Relaxed structures from a DFT study of a regular Zn-O bond near the interface of amorphous HfO2 on amorphous InGaZn4O7

They can include metastable forms and reference structures, such as a clean host or a free molecule. Learned potentials proposed many of the starting structures, and made any amorphous part.

A reaction's end (Ga11H2Hf40In11O158Zn44), relaxed in r2SCAN:
266
Lattice="11 0 0 0 11 0 0 0 26.5684" pbc="T T T"
O 4.4 8.622 0.116
H 8.72 3.091 0.203
O 8.434 4.02 0.322
O 2.96 6.49 0.639
O 10.934 7.113 0.569
In 1.5 2.56 0.814
O 6.776 8.991 0.916
O 9.726 9.516 0.903
Zn 7.326 7.131 1.125
Zn 0.15 10.822 1.066
H 8.839 4.287 1.205
Zn 5.903 1.815 1.424
O 6.17 5.569 1.362
Zn 2.865 8.393 1.409
O 1.871 9.997 1.444
O 1.29 4.51 1.465
O 5.188 10.994 1.519
In 7.99 10.539 1.571
O 10.873 1.614 2.047
Zn 4.414 6.05 1.953
Zn 3.338 0.084 2.124
Zn 10.159 7.946 2.19
O 7.839 1.473 2.297
O 2.649 1.892 2.449
Zn 5.543 9.169 2.507
O 5.45 3.22 2.643
O 8.952 4.135 2.781
Zn 6.896 4.432 2.773
O 8.424 7.261 2.797
Ga 9.321 2.342 2.876
O 4.232 7.835 2.862
Zn 1.474 5.189 3.216
O 3.459 5.441 3.607
O 7.055 9.988 3.581
Zn 1.028 1.847 3.704
In 3.748 3.234 3.741
O 0.124 6.52 3.672
O 10.273 9.186 3.926
O 3.992 10.611 3.993
In 9.054 5.767 4.179
Zn 5.789 0.266 4.379
O 1.729 3.539 4.443
Zn 8.215 8.745 4.492
O 9.977 1.875 4.582
Ga 3.639 7.074 4.587
O 2.206 8.374 4.582
O 7.112 4.9 4.676
Ga 0.422 7.97 4.778
Zn 10.177 10.939 4.756
O 1.29 0.321 5.091
O 5.021 2.078 5.058
Ga 2.759 10.053 5.167
Zn 6.361 3.374 5.499
O 8.278 7.237 5.698
O 5.064 7.405 5.704
Zn 1.057 4.71 5.921
O 10.056 4.987 5.898
Zn 6.53 6.169 6.135
O 8.895 10.387 6.111
Zn 9.57 3.096 6.152
O 2.385 6.11 6.275
O 6.02 10.86 6.38
Ga 1.191 1.379 6.641
O 0.101 7.954 6.583
O 7.776 2.435 6.747
Zn 4.681 1.304 6.783
Zn 5.375 9.002 6.75
Ga 7.699 0.514 6.942
O 0.479 3.025 6.937
O 5.353 4.525 6.893
O 3.317 9.522 6.883
O 2.855 1.153 7.407
In 9.474 6.603 7.354
Zn 10.218 9.583 7.385
Zn 3.709 5.316 7.486
Zn 1.996 7.676 7.555
O 0.089 0.337 7.697
O 7.631 5.549 7.98
In 6.587 3.671 8.428
O 6.354 8.357 8.352
O 5.241 2.032 8.509
Ga 2.676 10.48 8.466
Zn 0.656 3.908 8.732
O 10.697 5.589 8.744
O 7.71 0.284 8.754
O 3.498 6.922 8.85
O 9.414 8.408 8.761
O 1.455 9.12 8.82
O 2.618 4.166 8.89
Zn 3.324 2.376 9.212
Ga 0.242 0.947 9.44
Zn 4.644 8.376 9.461
Zn 5.753 0.565 9.639
In 6.741 6.478 9.622
O 4.203 10.27 9.595
O 2.045 0.794 9.833
O 10.678 2.619 9.815
In 7.717 9.361 9.807
O 5.355 4.908 10.033
In 10.966 8.965 10.325
Zn 8.28 1.367 10.43
O 7.377 3.133 10.407
O 10.111 10.898 10.387
In 3.299 5.529 10.452
Ga 10.292 5.935 10.478
O 8.44 6.137 10.883
O 6.06 8.017 10.867
O 4.085 2.109 11.037
O 6.913 -0.001 11.101
O 0.559 7.126 11.068
Zn 5.582 3.366 11.367
O 8.951 8.881 11.503
In 3.329 10.997 11.53
Zn 8.422 4.282 11.637
O 10.423 4.564 11.727
Zn 10.77 2.639 11.777
O 1.586 9.8 11.913
O 2.291 4.604 12.071
O 3.721 6.905 12.091
Zn 2.076 7.964 12.177
O 9.085 1.61 12.296
Zn 9.42 10.641 12.255
Zn 2.744 2.676 12.391
Zn 8.308 7.404 12.554
Ga 5.171 7.961 12.592
O 4.716 9.754 12.583
O 1.02 1.824 12.963
Zn 6.385 10.788 12.951
Zn 0.572 5.452 13.075
O 5.141 4.02 13.162
O 6.558 7.028 13.415
O 3.705 0.949 13.454
O 8.177 4.108 13.555
Zn 3.482 5.124 13.613
Zn 1.05 10.87 13.69
O 6.538 1.624 13.781
O 1.397 7.119 13.773
Ga 8.271 2.278 13.871
O 9.559 6.664 13.872
O 10.217 9.972 13.879
Zn 6.479 5.091 13.974
Zn 10.752 8.122 14.335
O 7.175 9.587 14.277
O 2.946 3.214 14.384
O 10.933 4.265 14.625
Zn 4.081 10.27 14.598
Hf 4.801 2.243 14.676
O 4.53 8.208 14.704
O 2.19 9.722 14.869
Hf 1.135 2.69 14.985
O 9.324 1.524 15.178
Hf 9.278 5.253 15.327
O 3.108 5.758 15.434
Hf 2.589 7.716 15.414
Hf 8.752 10.316 15.379
Hf 6.518 7.842 15.531
O 0.988 0.851 15.598
O 7.262 5.889 15.607
O 4.763 0.686 16.008
O 5.096 3.769 16.031
O 8.476 8.336 16.11
O 8.193 3.75 16.213
O 0.657 7.933 16.152
O 7.536 0.458 16.536
O 10.258 9.983 16.631
O 1.839 3.303 16.803
Hf 1.318 10.268 16.864
O 5.377 6.566 17.008
O 5.878 9.098 17.01
Hf 3.38 4.638 17.122
O 9.815 6.012 17.102
Hf 8.733 2.064 17.215
O 2.913 8.772 17.176
Hf 6.6 4.705 17.368
Hf 10.117 8.008 17.472
Hf 5.841 0.067 17.662
O 10.251 3.506 18.046
O 1.946 0.683 18.088
Hf 4.473 7.918 18.189
O 10.153 1.016 18.281
O 7.232 2.845 18.312
O 2.97 6.231 18.325
Hf 0.898 2.288 18.514
O 4.88 4.266 18.491
O 0.362 9.358 18.645
O 7.688 5.803 18.727
O 8.761 8.641 18.914
O 7.484 0.265 19.002
O 4.715 9.873 18.964
O 5.075 1.476 19.192
O 2.299 3.8 19.208
Hf 9.573 5.102 19.172
O 0.246 6.792 19.284
Hf 9.353 10.59 19.561
O 5.625 7.402 19.834
Hf 4.17 3.214 20.071
Hf 1.822 5.66 20.087
Hf 7.207 1.97 20.304
O 8.654 3.622 20.343
Hf 7.655 7.67 20.288
Hf 1.073 8.783 20.394
O 0.605 1.982 20.508
O 2.728 7.548 20.644
O 2.386 10.31 20.612
Hf 4.346 10.965 20.557
O 10.934 4.664 20.748
O 8.986 1.108 20.822
O 8.953 6.374 20.953
O 5.889 3.403 21.062
O 10.861 10.332 21.051
O 3.319 1.667 21.169
O 3.538 4.959 21.212
O 8.332 9.495 21.273
O 6.153 0.512 21.427
Hf 9.987 2.74 21.571
Hf 4.68 7.35 21.677
Hf 1.567 0.745 21.866
O 4.722 9.421 21.863
O 10.959 7.954 22.054
O 6.709 7.946 22.161
O 1.391 5.908 22.33
Hf 10.206 5.894 22.476
O 7.871 2.522 22.593
O 5.713 5.87 22.68
Hf 6.601 10.002 22.682
O 1.644 3.151 22.885
Hf 6.497 4.039 22.927
Hf 9.911 9.849 22.863
O 10.798 1.129 22.968
O 1.545 9.714 23.036
Hf 2.872 4.574 23.137
O 10.268 3.943 23.217
O 3.586 7.382 23.381
O 4.552 3.423 23.542
O 8.257 5.462 23.487
Hf 1.551 7.691 23.468
O 8.282 10.858 23.529
O 2.39 0.949 23.788
O 8.862 8.231 23.771
Hf 7.106 7.07 24.111
O 5.721 0.578 24.23
Hf 0.487 2.467 24.5
O 10.967 6.717 24.5
O 6.069 8.889 24.498
Hf 7.731 1.494 24.576
O 6.985 3.444 24.818
O 2.48 5.691 24.819
O 10.736 9.718 24.791
Hf 4.081 1.881 24.862
Zn 9.105 4.241 24.912
Hf 1.827 10.43 25.032
O 9.476 2.161 25.165
O 5.624 6.112 25.298
O 2.112 8.402 25.306
O 2.401 2.922 25.513
Hf 3.937 7.161 25.453
O 0.074 4.11 25.716
Hf 9.852 8.107 25.658
O 3.662 0.03 25.788
O 8.175 7.048 25.93
O 0.804 0.917 26.061
Hf 5.568 10.193 26.051
O 7.287 0.418 26.3
Zn 6.003 4.378 26.297
O 5.048 2.634 26.427
Hf 1.113 5.682 26.381

A reaction's end (Ga11H2Hf40In11O158Zn44), relaxed in r2SCAN:
266
Lattice="11 0 0 0 11 0 0 0 26.5684" pbc="T T T"
O 4.273 8.641 0.124
O 7.535 2.21 0.51
O 10.929 7.119 0.531
H 7.952 3.072 0.618
O 2.904 6.457 0.643
In 1.619 2.46 0.825
O 9.712 9.474 0.979
Zn 7.332 7.013 1.14
O 6.588 8.808 1.101
Zn 0.177 10.746 1.077
Zn 5.648 1.984 1.17
O 1.268 4.408 1.439
O 6.159 5.425 1.35
O 5.338 0.105 1.454
Zn 2.793 8.32 1.485
O 1.874 9.958 1.632
In 7.878 10.35 1.656
Zn 4.395 5.98 1.896
O 0.023 1.529 2.095
Zn 3.467 10.99 2.062
Zn 10.164 7.876 2.19
O 2.828 1.831 2.427
O 8.975 4.007 2.726
Zn 6.988 4.354 2.728
H 7.343 1.643 2.797
O 8.465 7.123 2.769
Zn 5.531 8.916 2.765
O 8.153 1.106 2.915
Ga 9.573 2.331 2.94
O 5.767 2.886 2.854
O 4.142 7.67 2.897
Zn 1.54 5.053 3.193
O 3.555 5.267 3.57
Zn 1.228 1.709 3.713
O 0.199 6.42 3.659
O 7.011 9.816 3.681
In 3.903 3.139 3.762
O 4.1 10.425 3.932
O 10.294 9.109 3.963
In 9.112 5.662 4.146
Zn 5.815 0.195 4.445
O 1.844 3.432 4.441
O 2.239 8.272 4.622
Zn 8.294 8.742 4.648
O 10.211 1.837 4.658
O 7.165 4.81 4.655
Ga 3.624 6.891 4.652
Ga 0.456 7.879 4.77
Zn 10.257 10.889 4.767
O 1.415 0.228 5.102
Ga 2.843 9.94 5.138
O 5.042 1.97 5.15
Zn 6.435 3.272 5.488
O 8.337 7.14 5.698
O 5.117 7.321 5.663
Zn 1.131 4.619 5.884
O 10.127 4.913 5.878
Zn 6.583 6.083 6.099
O 8.953 10.299 6.108
Zn 9.655 3.028 6.189
O 2.493 6.026 6.202
O 6.078 10.773 6.422
Ga 1.249 1.333 6.622
O 0.166 7.861 6.587
O 7.848 2.355 6.735
Zn 5.415 8.903 6.739
Zn 4.739 1.199 6.866
O 5.407 4.455 6.874
O 3.381 9.461 6.882
Ga 7.765 0.439 6.952
O 0.579 2.992 6.961
In 9.524 6.532 7.348
O 2.894 1.097 7.432
Zn 10.33 9.517 7.407
Zn 3.772 5.249 7.498
Zn 2.052 7.649 7.529
O 0.088 0.335 7.666
O 7.681 5.483 7.981
O 6.396 8.297 8.345
In 6.628 3.626 8.427
Ga 2.709 10.442 8.469
O 5.283 1.99 8.552
Zn 0.707 3.875 8.746
O 10.745 5.549 8.745
O 7.75 0.239 8.764
O 3.514 6.902 8.814
O 9.457 8.365 8.76
O 1.439 9.12 8.771
O 2.669 4.143 8.889
Zn 3.348 2.341 9.22
Ga 0.26 0.925 9.421
Zn 4.681 8.346 9.454
In 6.779 6.445 9.601
O 4.223 10.234 9.602
Zn 5.783 0.521 9.679
O 2.059 0.766 9.835
O 10.701 2.596 9.809
In 7.762 9.323 9.804
O 5.375 4.894 10.014
In 10.996 8.954 10.341
Zn 8.311 1.343 10.43
O 7.398 3.108 10.41
In 3.322 5.524 10.446
O 10.131 10.886 10.384
Ga 10.324 5.92 10.47
O 8.47 6.125 10.87
O 6.097 7.994 10.853
O 4.095 2.093 11.049
O 0.601 7.104 11.047
O 6.958 10.968 11.117
Zn 5.597 3.356 11.363
O 8.99 8.862 11.505
In 3.328 10.99 11.541
Zn 8.444 4.271 11.625
O 10.443 4.551 11.721
Zn 10.783 2.624 11.771
O 1.587 9.784 11.901
O 2.304 4.608 12.059
O 3.742 6.913 12.066
Zn 2.095 7.955 12.18
O 9.099 1.603 12.3
Zn 9.424 10.63 12.261
Zn 2.75 2.678 12.385
Zn 8.315 7.391 12.542
Ga 5.191 7.968 12.572
O 4.733 9.755 12.56
O 1.035 1.814 12.958
Zn 6.387 10.795 12.962
O 5.148 4.031 13.146
Zn 0.58 5.456 13.072
O 6.568 7.049 13.413
O 3.719 0.936 13.466
O 8.173 4.113 13.537
Zn 3.49 5.122 13.608
Zn 1.041 10.877 13.696
O 6.535 1.635 13.775
O 1.398 7.128 13.769
Ga 8.269 2.282 13.862
O 9.569 6.666 13.856
O 10.215 9.977 13.895
Zn 6.475 5.107 13.965
Zn 10.75 8.125 14.343
O 7.174 9.612 14.3
O 2.95 3.215 14.363
O 10.932 4.265 14.61
Zn 4.087 10.279 14.612
Hf 4.801 2.252 14.68
O 4.532 8.236 14.702
O 2.185 9.736 14.857
Hf 1.14 2.699 14.983
O 9.304 1.532 15.182
Hf 9.268 5.254 15.302
O 3.101 5.774 15.411
Hf 2.591 7.735 15.41
Hf 8.758 10.323 15.409
Hf 6.518 7.869 15.54
O 0.973 0.864 15.599
O 7.252 5.913 15.593
O 4.769 0.714 16.025
O 5.084 3.802 16.01
O 8.475 8.354 16.126
O 8.158 3.768 16.185
O 0.659 7.948 16.151
O 7.553 0.449 16.588
O 10.265 9.998 16.672
O 1.859 3.312 16.786
Hf 1.322 10.281 16.869
O 5.356 6.595 16.998
O 5.875 9.121 17.032
Hf 3.364 4.676 17.113
O 9.792 6.032 17.056
Hf 8.719 2.104 17.206
O 2.924 8.814 17.157
Hf 6.578 4.725 17.344
Hf 10.14 8.011 17.499
Hf 5.835 0.094 17.69
O 10.262 3.532 17.944
O 1.918 0.711 18.09
Hf 4.461 7.952 18.189
O 10.109 1.051 18.313
O 7.178 2.847 18.269
O 2.942 6.276 18.306
Hf 0.875 2.321 18.503
O 4.859 4.3 18.47
O 7.673 5.849 18.692
O 0.424 9.336 18.658
O 8.772 8.675 18.935
O 4.704 9.907 18.995
O 7.427 0.277 19.071
Hf 9.576 5.132 19.102
O 5.071 1.513 19.224
O 2.267 3.848 19.188
O 0.173 6.75 19.185
Hf 9.31 10.636 19.58
O 5.585 7.399 19.833
Hf 4.138 3.269 20.059
Hf 1.774 5.709 20.061
O 8.674 3.603 20.188
Hf 7.625 7.663 20.247
Hf 7.172 2.029 20.322
O 0.566 2.034 20.493
Hf 1.082 8.895 20.451
Hf 4.356 0.018 20.592
O 2.687 7.593 20.64
O 2.389 10.4 20.637
O 10.9 4.699 20.712
O 8.935 1.123 20.873
O 8.915 6.373 20.906
O 5.85 3.484 21.047
O 10.826 10.41 21.052
O 3.314 1.736 21.162
O 3.492 4.995 21.201
O 8.304 9.543 21.303
O 6.122 0.588 21.531
Hf 9.913 2.798 21.545
Hf 4.656 7.391 21.691
Hf 1.552 0.851 21.854
O 4.743 9.449 21.869
O 10.901 7.995 22.022
O 6.708 7.939 22.126
O 1.342 5.938 22.307
Hf 10.162 5.944 22.439
O 7.892 2.735 22.472
O 5.661 5.905 22.72
Hf 6.682 9.998 22.651
O 1.628 3.15 22.853
Hf 6.468 4.071 22.929
Hf 9.861 10.01 22.897
O 10.807 1.147 22.991
O 1.485 9.744 22.995
Hf 2.821 4.613 23.113
O 10.264 3.996 23.179
O 8.229 5.555 23.442
O 3.509 7.378 23.364
Hf 1.47 7.72 23.446
O 8.216 0.022 23.557
O 4.514 3.464 23.571
O 2.467 0.948 23.748
O 8.745 8.397 23.819
Hf 7.059 7.126 24.116
O 10.871 6.799 24.444
O 5.994 8.957 24.446
Hf 0.391 2.559 24.491
O 5.693 0.807 24.567
Zn 9.001 4.196 24.806
O 2.361 5.717 24.807
O 10.701 9.779 24.802
Hf 3.978 1.926 24.866
O 7.036 3.575 24.887
Hf 7.689 1.445 25.003
Hf 1.789 10.468 24.979
O 9.484 2.165 25.067
O 5.552 6.229 25.32
O 2.056 8.459 25.274
O 2.205 3.019 25.467
Hf 3.809 7.188 25.453
O 10.8 4.216 25.709
Hf 9.798 8.159 25.651
O 3.569 0.09 25.881
O 8.142 7.049 25.929
O 0.792 0.908 26.079
Hf 5.503 10.138 26.114
Zn 5.822 4.476 26.173
O 7.482 10.84 26.228
Hf 1.019 5.614 26.39
O 4.631 2.963 26.469

A reaction's end (Ga11H2Hf40In11O158Zn44), relaxed in HSE06:
266
Lattice="11 0 0 0 11 0 0 0 26.5684" pbc="T T T"
O 4.417 8.633 0.067
H 8.762 3.093 0.165
O 8.449 4.004 0.316
O 2.968 6.502 0.607
O 10.945 7.125 0.564
In 1.502 2.576 0.813
O 6.79 9.003 0.89
O 9.731 9.527 0.914
Zn 7.331 7.135 1.11
Zn 0.155 10.84 1.055
H 8.834 4.265 1.201
Zn 2.866 8.418 1.322
Zn 5.901 1.828 1.412
O 6.168 5.576 1.354
O 1.88 10.018 1.421
O 5.181 0.008 1.488
O 1.309 4.526 1.451
In 7.993 10.549 1.543
Zn 4.401 6.05 1.92
O 10.878 1.637 2.037
Zn 3.336 0.108 2.125
Zn 10.171 7.944 2.198
O 7.847 1.467 2.277
O 2.642 1.913 2.447
Zn 5.555 9.212 2.463
O 5.423 3.227 2.636
O 8.934 4.131 2.78
Zn 6.877 4.432 2.77
O 8.433 7.252 2.796
O 4.245 7.87 2.79
Ga 9.317 2.343 2.86
Zn 1.481 5.2 3.21
O 3.464 5.485 3.615
O 7.062 9.99 3.562
Zn 1.022 1.865 3.708
In 3.74 3.246 3.743
O 0.119 6.51 3.694
O 10.292 9.171 3.943
O 3.986 10.599 3.983
In 9.039 5.752 4.18
Zn 5.779 0.248 4.393
O 1.736 3.558 4.435
Zn 8.215 8.704 4.435
Ga 3.713 7.162 4.479
O 9.975 1.87 4.558
O 2.222 8.358 4.627
O 7.091 4.894 4.669
Ga 0.431 7.948 4.803
Zn 10.173 10.932 4.757
O 1.299 0.332 5.099
O 4.992 2.096 5.063
Ga 2.76 10.061 5.175
Zn 6.342 3.381 5.529
O 8.263 7.223 5.692
O 5.064 7.434 5.672
Zn 1.008 4.671 5.937
O 10.011 4.965 5.895
Zn 9.55 3.07 6.143
Zn 6.51 6.169 6.121
O 8.901 10.428 6.125
O 2.267 6.034 6.433
O 6.024 10.874 6.375
O 0.053 7.939 6.59
Ga 1.189 1.359 6.664
Zn 4.663 1.3 6.787
O 7.759 2.435 6.758
Zn 5.359 9.011 6.775
O 0.442 2.988 6.946
O 5.351 4.543 6.92
O 3.363 9.609 6.879
Ga 7.687 0.523 6.955
In 9.447 6.581 7.348
O 2.844 1.178 7.44
Zn 10.174 9.57 7.38
Zn 3.679 5.281 7.518
O 0.135 0.281 7.723
Zn 1.889 7.547 7.662
O 7.625 5.543 8.01
In 6.572 3.675 8.449
O 6.337 8.35 8.373
O 5.251 2.029 8.511
Ga 2.671 10.457 8.473
Zn 0.651 3.902 8.74
O 10.687 5.591 8.746
O 7.705 0.263 8.76
O 9.393 8.396 8.766
O 1.477 9.071 8.84
O 3.501 6.89 8.906
O 2.61 4.138 8.951
Zn 3.323 2.347 9.224
Ga 0.256 0.923 9.453
Zn 4.631 8.359 9.492
Zn 5.744 0.544 9.631
In 6.737 6.468 9.637
O 4.197 10.255 9.611
O 2.049 0.753 9.848
O 10.698 2.591 9.82
In 7.704 9.348 9.814
O 5.368 4.896 10.056
In 10.949 8.952 10.305
Zn 8.265 1.356 10.437
O 7.375 3.123 10.41
O 10.125 10.876 10.393
In 3.322 5.501 10.484
Ga 10.277 5.933 10.477
O 8.432 6.124 10.89
O 6.066 7.997 10.879
O 4.084 2.082 11.049
O 0.523 7.136 11.074
O 6.912 10.986 11.099
Zn 5.58 3.338 11.379
O 8.937 8.871 11.494
In 3.331 10.978 11.542
Zn 8.43 4.271 11.638
O 10.427 4.559 11.715
Zn 10.768 2.629 11.779
O 1.597 9.8 11.933
O 2.304 4.601 12.096
O 3.717 6.912 12.087
Zn 2.059 7.952 12.173
Zn 9.421 10.621 12.249
O 9.084 1.6 12.296
Zn 2.754 2.668 12.406
Zn 8.305 7.395 12.557
Ga 5.166 7.953 12.598
O 4.716 9.743 12.592
Zn 6.375 10.786 12.949
O 1.025 1.83 12.972
Zn 0.558 5.447 13.083
O 5.146 4.013 13.175
O 6.55 7.029 13.429
O 3.721 0.942 13.458
O 8.18 4.099 13.558
Zn 3.483 5.104 13.64
Zn 1.047 10.861 13.697
O 6.54 1.621 13.782
O 1.394 7.119 13.78
Ga 8.269 2.272 13.865
O 9.557 6.656 13.882
O 10.207 9.97 13.883
Zn 6.491 5.086 13.979
Zn 10.748 8.118 14.342
O 7.177 9.592 14.285
O 2.953 3.197 14.405
O 10.928 4.259 14.634
Zn 4.077 10.265 14.612
Hf 4.806 2.237 14.682
O 4.523 8.203 14.717
O 2.189 9.723 14.891
Hf 1.133 2.684 14.985
O 9.306 1.525 15.182
Hf 9.279 5.253 15.345
O 3.1 5.757 15.449
Hf 2.582 7.715 15.419
Hf 8.748 10.321 15.384
Hf 6.517 7.844 15.532
O 0.976 0.85 15.597
O 7.27 5.892 15.614
O 4.772 0.688 16.014
O 5.098 3.77 16.037
O 8.479 8.34 16.109
O 8.19 3.759 16.225
O 0.654 7.941 16.158
O 7.539 0.459 16.547
O 10.255 9.986 16.628
O 1.827 3.3 16.803
Hf 1.312 10.269 16.866
O 5.39 6.571 17.01
O 5.878 9.1 17.01
Hf 3.376 4.624 17.125
O 9.824 6.02 17.119
Hf 8.73 2.069 17.218
O 2.909 8.763 17.184
Hf 6.595 4.709 17.371
Hf 10.11 8.023 17.47
Hf 5.846 0.068 17.667
O 10.249 3.505 18.042
O 1.939 0.688 18.082
Hf 4.481 7.923 18.182
O 10.148 1.023 18.282
O 7.232 2.847 18.314
O 2.978 6.223 18.321
Hf 0.895 2.29 18.51
O 4.878 4.26 18.489
O 0.345 9.377 18.645
O 7.688 5.807 18.735
O 8.759 8.649 18.912
O 7.487 0.269 19.006
O 4.721 9.874 18.962
O 5.074 1.472 19.193
O 2.309 3.798 19.19
Hf 9.564 5.093 19.176
O 0.286 6.835 19.315
Hf 9.358 10.594 19.562
O 5.633 7.413 19.829
Hf 4.169 3.208 20.067
Hf 1.843 5.669 20.072
Hf 7.209 1.97 20.304
O 8.659 3.62 20.338
Hf 7.663 7.666 20.277
Hf 1.07 8.769 20.38
O 0.61 1.984 20.508
O 2.744 7.55 20.635
O 2.393 10.299 20.617
Hf 4.348 10.963 20.553
O 10.941 4.669 20.731
O 8.991 1.112 20.818
O 8.974 6.378 20.933
O 10.869 10.327 21.048
O 5.888 3.402 21.054
O 3.319 1.659 21.162
O 3.533 4.946 21.2
O 8.344 9.498 21.27
O 6.153 0.513 21.42
Hf 9.992 2.736 21.566
Hf 4.691 7.372 21.669
Hf 1.567 0.736 21.856
O 4.741 9.427 21.861
O 6.725 7.948 22.146
O 10.966 7.962 22.059
O 1.397 5.921 22.32
Hf 10.224 5.892 22.451
O 7.866 2.529 22.579
O 5.713 5.883 22.668
Hf 6.626 10.004 22.663
O 1.653 3.17 22.896
Hf 6.498 4.054 22.909
Hf 9.923 9.854 22.863
O 10.806 1.139 22.958
O 1.539 9.726 23.041
Hf 2.878 4.59 23.123
O 10.273 3.95 23.199
O 3.584 7.389 23.364
O 4.556 3.441 23.538
O 8.268 5.482 23.46
Hf 1.55 7.699 23.466
O 8.293 10.871 23.518
O 2.381 0.963 23.781
O 8.869 8.255 23.778
Hf 7.125 7.082 24.101
O 5.734 0.598 24.225
Hf 0.497 2.474 24.494
O 10.974 6.729 24.499
O 6.092 8.905 24.47
Hf 7.735 1.506 24.559
O 7.006 3.466 24.793
O 2.482 5.706 24.802
O 10.746 9.723 24.794
Hf 4.081 1.894 24.852
Zn 9.107 4.246 24.888
Hf 1.832 10.444 25.024
O 9.48 2.177 25.151
O 5.638 6.129 25.282
O 2.123 8.414 25.296
Hf 3.947 7.166 25.422
O 2.409 2.924 25.526
O 0.084 4.119 25.703
Hf 9.862 8.117 25.656
O 3.674 0.039 25.755
O 8.19 7.05 25.919
Hf 5.582 10.209 26.022
O 0.811 0.933 26.053
O 7.3 0.422 26.279
Zn 6.018 4.39 26.274
O 5.07 2.644 26.401
Hf 1.116 5.69 26.363
